Relaxed surfaces of CsLaTe2 (Cmcm)

Miller indices refer to the conventional cell with roughly a = 4.5 Å, b = 23.1 Å, c = 6.4 Å. A slab's termination, or an adsorbate's site, needn't be the most stable one. Unless it was free, the lattice is the bulk crystal's, which may come from another functional.

A (010) slab (2 Cs, 2 La and 4 Te atoms), relaxed in r2SCAN+rVV10:
8
Lattice="4.5433 0 0 0 6.387 0 0 0 25.6307" pbc="T T F"
Cs 0 4.79 8.236
Te 2.272 1.597 9.125
La 0 1.597 11.39
Te 0 4.79 11.908
Te 2.272 1.597 13.723
La 2.272 4.79 14.241
Te 0 4.79 16.506
Cs 2.272 1.597 17.394

A (001) slab (4 Cs, 4 La and 8 Te atoms), relaxed in r2SCAN+rVV10:
16
Lattice="4.5433 0 0 -2.2716 11.5376 0 0 0 25.9605" pbc="T T F"
Cs 2.272 1.101 8.071
Te 2.272 4.997 8.087
Te 2.272 9.477 8.327
La 0 7.235 8.424
La 2.272 4.359 11.239
Te 0 2.086 11.259
Cs 0 10.404 11.444
Te 0 6.686 11.489
Cs 2.272 1.134 14.516
Te 2.272 4.851 14.472
La 0 7.179 14.722
Te 2.272 9.451 14.702
La 2.272 4.303 17.537
Te 0 2.06 17.634
Te 0 6.541 17.873
Cs 0 10.437 17.889

A (170) slab (8 Cs, 8 La and 16 Te atoms), relaxed in r2SCAN+rVV10:
32
Lattice="6.387 0 0 0 19.6461 0 0 0 26.3353" pbc="T T F"
Te 4.79 7.651 8.293
Cs 4.79 17.57 8.297
Cs 1.597 5.572 8.392
Te 4.79 13.874 8.938
La 4.79 10.635 9.055
Te 1.597 10.863 9.19
La 1.597 14.016 9.824
Te 1.597 17.119 10.096
Te 4.79 3.693 10.743
Cs 1.597 1.186 11.181
La 4.79 6.816 11.346
Te 1.597 7.148 11.782
Te 4.79 10.06 12.105
Cs 4.79 15.791 12.326
La 1.597 10.315 12.467
Te 1.597 13.503 12.885
Te 4.79 19.592 13.45
La 4.79 3.135 13.868
Cs 1.597 17.305 14.009
Te 1.597 3.389 14.23
Te 4.79 6.301 14.554
La 1.597 6.633 14.989
Cs 4.79 12.263 15.154
Te 1.597 9.756 15.592
Te 4.79 15.976 16.239
La 4.79 19.079 16.511
Te 4.79 2.586 17.145
La 1.597 2.814 17.28
Te 1.597 19.221 17.398
Cs 4.79 7.877 17.943
Te 1.597 5.798 18.042
Cs 1.597 15.526 18.038

A (132) slab (10 Cs, 10 La and 20 Te atoms), relaxed in r2SCAN+rVV10:
40
Lattice="11.1067 0 0 -5.5313 12.185 0 0 0 29.4031" pbc="T T F"
Te -0.679 9.238 8.146
Cs 5.09 0.845 8.837
La -2.675 7.078 9.01
Te 6.742 4.407 9.087
Cs -1.1 2.775 10.11
Te 2.766 11.617 10.522
Te 6.339 8.442 10.738
La 0.904 9.206 10.835
La 4.843 5.67 11.259
Te -0.81 6.363 11.354
Te 2.802 3.241 11.568
Cs -4.694 11.929 11.826
Cs 6.383 1.86 12.655
Te -1.007 10.676 12.828
Te 2.861 7.551 12.991
La -2.826 8.103 13.302
La 1.025 4.958 13.618
Te 6.499 5.414 13.87
Te -0.88 2.422 14.106
Cs 2.838 11.087 14.344
Cs 2.737 1.098 15.059
Te 6.455 9.763 15.297
Te -0.924 6.771 15.533
La 4.55 7.227 15.785
La 8.401 4.082 16.102
Te 2.715 4.634 16.412
Te 6.583 1.509 16.575
Cs -0.807 10.325 16.748
Cs 10.269 0.256 17.577
Te 2.773 8.944 17.835
Te 6.385 5.822 18.049
La 0.732 6.515 18.144
La 4.671 2.978 18.568
Te -0.764 3.743 18.665
Te 2.81 0.568 18.881
Cs 6.675 9.41 19.293
Te -1.167 7.778 20.316
La 8.251 5.107 20.393
Cs 0.485 11.34 20.566
Te 6.254 2.947 21.257

A (150) slab (8 Cs, 8 La and 16 Te atoms), relaxed in r2SCAN+rVV10 with the first 16 atoms held:
32
Lattice="6.387 0 0 0 16.1902 0 0 0 27.6973" pbc="T T F"
Cs 4.79 3.966 11.428
Te 4.79 7.865 12.078
La 4.79 11.075 12.051
Te 4.79 14.319 12.056
Te 1.597 1.697 12.382
Te 1.597 11.433 12.403
La 1.597 14.677 12.409
Cs 1.597 5.596 13.032
Cs 4.79 0.779 14.665
Te 4.79 4.678 15.316
La 4.79 7.888 15.288
Te 4.79 11.131 15.294
Te 1.597 8.246 15.641
La 1.597 11.49 15.647
Te 1.597 14.7 15.619
Cs 1.597 2.408 16.27
Cs 4.79 4.99 7.23
Te 4.79 1.395 8.464
Te 4.79 11.248 8.893
La 4.79 14.327 8.968
Te 1.597 4.827 9.11
Te 1.597 14.683 9.104
La 1.597 1.719 9.261
Cs 1.597 8.881 9.576
Cs 4.79 13.684 18.121
La 4.79 4.656 18.436
Te 4.79 1.548 18.587
Te 4.79 7.881 18.593
La 1.597 8.238 18.729
Te 1.597 11.317 18.805
Te 1.597 4.979 19.233
Cs 1.597 1.385 20.468

A (140) slab (12 Cs, 12 La and 24 Te atoms), relaxed in r2SCAN+rVV10 with the first 16 atoms held:
48
Lattice="6.387 0 0 0 29.3721 0 0 0 26.1063" pbc="T T F"
Te 4.79 21.336 11.829
Te 1.597 24.918 11.759
Cs 1.597 28.865 11.976
La 1.597 21.731 12.14
La 4.79 18.111 12.181
Cs 4.79 10.977 12.346
Te 1.597 18.506 12.492
Te 4.79 14.923 12.562
Te 1.597 8.827 13.544
Te 4.79 5.244 13.614
Cs 1.597 12.773 13.761
La 1.597 5.639 13.925
La 4.79 2.019 13.966
Cs 4.79 24.257 14.13
Te 1.597 2.415 14.277
Te 4.79 28.204 14.347
Te 4.79 24.041 7.962
Cs 4.79 11.606 8.056
Te 1.597 27.594 8.341
Cs 1.597 1.821 8.448
La 1.597 24.589 8.607
La 4.79 20.995 8.742
Te 1.597 21.255 8.945
Te 4.79 17.836 9.115
Te 4.79 8.154 9.649
Te 1.597 11.619 9.939
Cs 1.597 15.654 9.92
Cs 4.79 27.11 10.313
Te 1.597 5.287 10.518
La 1.597 8.558 10.462
La 4.79 5.05 10.574
Te 4.79 1.922 10.707
Te 1.597 21.828 15.399
La 1.597 18.7 15.532
La 4.79 15.192 15.644
Te 4.79 18.463 15.588
Cs 1.597 26.012 15.793
Cs 4.79 8.096 16.186
Te 4.79 12.131 16.168
Te 1.597 15.596 16.457
Te 1.597 5.914 16.992
Te 4.79 2.495 17.161
La 1.597 2.755 17.364
La 4.79 28.533 17.499
Cs 4.79 21.929 17.658
Te 4.79 25.528 17.765
Cs 1.597 12.144 18.05
Te 1.597 29.081 18.144

A (130) slab (6 Cs, 6 La and 12 Te atoms), relaxed in r2SCAN+rVV10 with the first 8 atoms held:
24
Lattice="6.387 0 0 0 13.3999 0 0 0 26.9524" pbc="T T F"
Cs 1.597 2.14 12.102
Te 1.597 11.599 12.413
Te 4.79 8.058 12.959
La 1.597 8.491 13.215
La 4.79 4.909 13.737
Te 1.597 5.342 13.993
Te 4.79 1.801 14.54
Cs 4.79 11.26 14.851
Cs 1.597 4.049 8.311
Te 1.597 0.448 8.651
Te 4.79 10.321 8.706
La 1.597 10.931 9.322
La 4.79 7.462 9.958
Te 1.597 7.627 10.016
Te 4.79 4.323 10.588
Cs 4.79 0.24 10.683
Cs 1.597 13.16 16.27
Te 1.597 9.077 16.365
Te 4.79 5.773 16.937
La 1.597 5.938 16.994
La 4.79 2.469 17.631
Te 1.597 3.079 18.246
Te 4.79 12.952 18.302
Cs 4.79 9.351 18.641

A (151) slab (8 Cs, 8 La and 16 Te atoms), relaxed in r2SCAN+rVV10:
32
Lattice="7.838 0 0 -1.2544 14.7912 0 0 0 26.2167" pbc="T T F"
Te 0.151 9.21 8.169
Te 3.882 0.064 8.25
La 1.613 11.978 8.548
Cs -0.026 0.73 8.686
Cs 5.014 3.718 8.713
Te 4.112 10.395 9.222
Te 1.34 4.657 9.378
La 2.477 7.636 9.544
La 6.566 9.641 11.04
Te 5.201 6.689 11.059
Te 0.037 12.599 11.154
Cs 2.59 1.452 11.619
Cs 3.994 13.301 11.695
Te 6.493 2.206 12.226
La -0.047 5.107 12.19
Te 1.278 8.1 12.353
Te 2.672 4.374 13.863
La 3.998 7.367 14.027
Te 5.295 10.268 13.99
Cs 6.54 13.965 14.521
Cs 1.36 11.022 14.597
Te 2.659 14.667 15.062
La 5.222 2.834 15.177
Te 6.587 5.785 15.158
La 1.473 4.838 16.672
Te 2.61 7.818 16.838
Te -0.162 2.08 16.995
Cs 6.774 8.757 17.504
Cs 3.976 11.745 17.53
La 2.337 0.497 17.669
Te 3.799 3.265 18.047
Te 0.068 12.411 17.966

A (171) slab (10 Cs, 10 La and 20 Te atoms), relaxed in r2SCAN+rVV10:
40
Lattice="7.838 0 0 1.3791 17.3498 0 0 0 28.2127" pbc="T T F"
Cs 5.644 12.6 8.15
Te 6.707 0.594 8.509
Te 1.628 13.288 9.02
La 0.302 3.273 9.337
Te 1.233 6.185 9.445
La 2.608 16.217 9.637
Te 2.851 1.66 9.722
Cs 5.124 6.666 10.084
Cs 2.345 9.728 10.544
Te 5.317 15.016 10.966
Te 6.432 10.441 11.272
La 5.274 0.57 11.421
La 7.912 13.26 11.822
Te 6.587 3.46 12.026
Te 1.368 16.19 12.476
Cs 2.665 4.054 12.668
Cs 7.852 6.985 13.014
Te 2.664 12.234 13.424
Te 3.919 7.605 13.802
La 4.065 15.148 13.992
La 5.215 10.497 14.221
Te 3.982 0.69 14.41
Te 6.615 13.41 14.788
Cs 7.887 1.31 15.199
Cs 5.235 4.241 15.545
Te 7.911 9.454 15.736
Te 1.314 4.834 16.187
La 1.368 12.385 16.391
La 2.626 7.725 16.792
Te 2.847 15.203 16.941
Te 3.963 10.628 17.247
Cs 6.935 15.917 17.668
Cs 2.776 1.629 18.129
Te 5.05 6.634 18.49
La 6.671 9.428 18.575
Te 6.668 2.11 18.767
La 7.598 5.022 18.876
Te 7.651 12.357 19.193
Te 1.194 7.701 19.704
Cs 3.635 13.044 20.062

A (152) slab (10 Cs, 10 La and 20 Te atoms), relaxed in r2SCAN+rVV10:
40
Lattice="11.1067 0 0 -1.8145 13.2581 0 0 0 27.5349" pbc="T T F"
Te 2.905 8.388 8.198
Te 8.406 0.141 8.408
Cs 10.209 3.669 8.543
La 4.814 10.924 8.63
Cs 0.843 0.156 9.726
Te 2.826 3.903 10.234
Te 6.626 9.012 10.208
La 4.488 6.635 10.338
Te -0.897 6.863 10.444
La 1.05 9.327 10.605
Te 2.72 12.067 10.605
Cs 6.273 2.2 10.822
Cs 6.503 12.267 12.161
Te 10.117 2.48 12.436
La 0.822 5.084 12.419
Te 6.458 5.527 12.672
Te 2.752 7.747 12.661
La 8.378 8.157 12.748
Te -0.89 10.801 12.683
Cs 2.695 0.989 13.138
Cs 2.881 10.982 14.397
La 8.304 3.814 14.787
Te 6.465 1.17 14.852
Te 2.824 4.224 14.874
Te -0.883 6.444 14.863
La 4.753 6.887 15.116
Te 6.565 9.491 15.099
Cs 8.364 12.962 15.374
Cs -0.698 9.771 16.712
La 4.525 2.644 16.93
Te 1.041 13.162 16.93
Te 6.473 5.108 17.091
La 1.087 5.336 17.197
Te 10.056 2.959 17.326
Te 2.749 8.068 17.301
Cs 4.732 11.815 17.809
La 0.761 1.047 18.905
Cs 6.473 8.302 18.992
Te 8.276 11.83 19.127
Te 2.671 3.583 19.337

A (131) slab (8 Cs, 8 La and 16 Te atoms), relaxed in r2SCAN+rVV10:
32
Lattice="7.838 0 0 -3.8879 12.8045 0 0 0 28.9374" pbc="T T F"
Te -0.811 10.821 7.837
La -2.378 8.555 9.126
Cs -0.168 4.514 9.153
Cs 2.568 1.465 9.324
Te 3.996 5.757 9.399
Te 6.537 0.926 9.576
La 1.296 11.055 10.13
Te 0.085 7.982 10.826
Te 3.94 9.696 11.55
La 2.7 6.716 12.152
Cs 5.105 2.998 12.415
Te 1.326 3.91 12.791
Te -0.047 12.123 12.757
Cs 0.012 0.253 13.123
La -1.28 9.287 13.507
Te 5.229 6.378 14.108
Te 1.354 8.033 14.83
La 0.026 5.123 15.43
Cs 2.622 1.353 15.814
Te -2.581 10.5 16.147
Te 6.631 2.287 16.18
Cs 1.478 11.412 16.522
La 3.884 7.694 16.785
Te 2.644 4.714 17.388
Te -1.34 6.428 18.111
La 5.287 3.355 18.807
Te 3.935 0.68 19.361
Te 2.588 8.653 19.538
Cs 0.065 0.141 19.614
La 1.124 5.855 19.812
Cs -1.087 9.896 19.785
Te -0.443 3.589 21.1

A (133) slab (12 Cs, 12 La and 24 Te atoms), relaxed in r2SCAN+rVV10 with the first 22 atoms held:
48
Lattice="13.3999 0 0 6.4682 13.3609 0 0 0 29.0292" pbc="T T F"
La 4.909 0.993 12.302
Cs 10.919 7.955 12.455
Te 6.978 8.228 12.604
Te 1.801 1.697 12.686
Cs 11.26 1.97 12.834
La 17.27 8.932 12.987
Te 14.121 9.616 13.359
Te 5.747 3.745 13.8
La 2.598 4.429 14.172
Cs 8.608 11.39 14.325
Te 18.068 11.663 14.474
Te 12.89 5.133 14.556
Cs 8.95 5.406 14.704
La 14.959 12.368 14.857
Te 11.81 13.052 15.229
Te 16.837 7.181 15.67
La 13.688 7.865 16.042
Cs 13.229 1.465 16.195
Te 9.289 1.738 16.344
Te 10.579 8.569 16.426
Cs 6.639 8.842 16.574
La 6.18 2.443 16.727
Te 5.863 6.605 8.155
Cs 9.462 7.994 8.57
La 16.496 7.745 8.854
Te 13.382 8.176 8.862
Te 16.926 10.474 10.141
Cs 13.187 4.721 10.528
La 13.74 10.88 10.552
Te 10.681 11.611 10.815
Cs 6.9 11.856 10.828
Te 9.445 4.864 10.885
La 6.482 5.607 11.06
Te 3.185 6.107 11.471
Te 7.972 0.306 11.894
Te 3.117 3.13 17.136
Te 14.372 10.69 17.558
La 11.076 11.19 17.969
Te 8.113 11.933 18.144
Cs 10.658 4.941 18.201
Te 6.876 5.186 18.214
La 3.817 5.917 18.478
Cs 17.77 12.076 18.502
Te 14.031 6.323 18.889
Te 4.175 8.621 20.167
La 14.462 9.052 20.175
Cs 8.095 8.803 20.459
Te 11.694 10.192 20.874
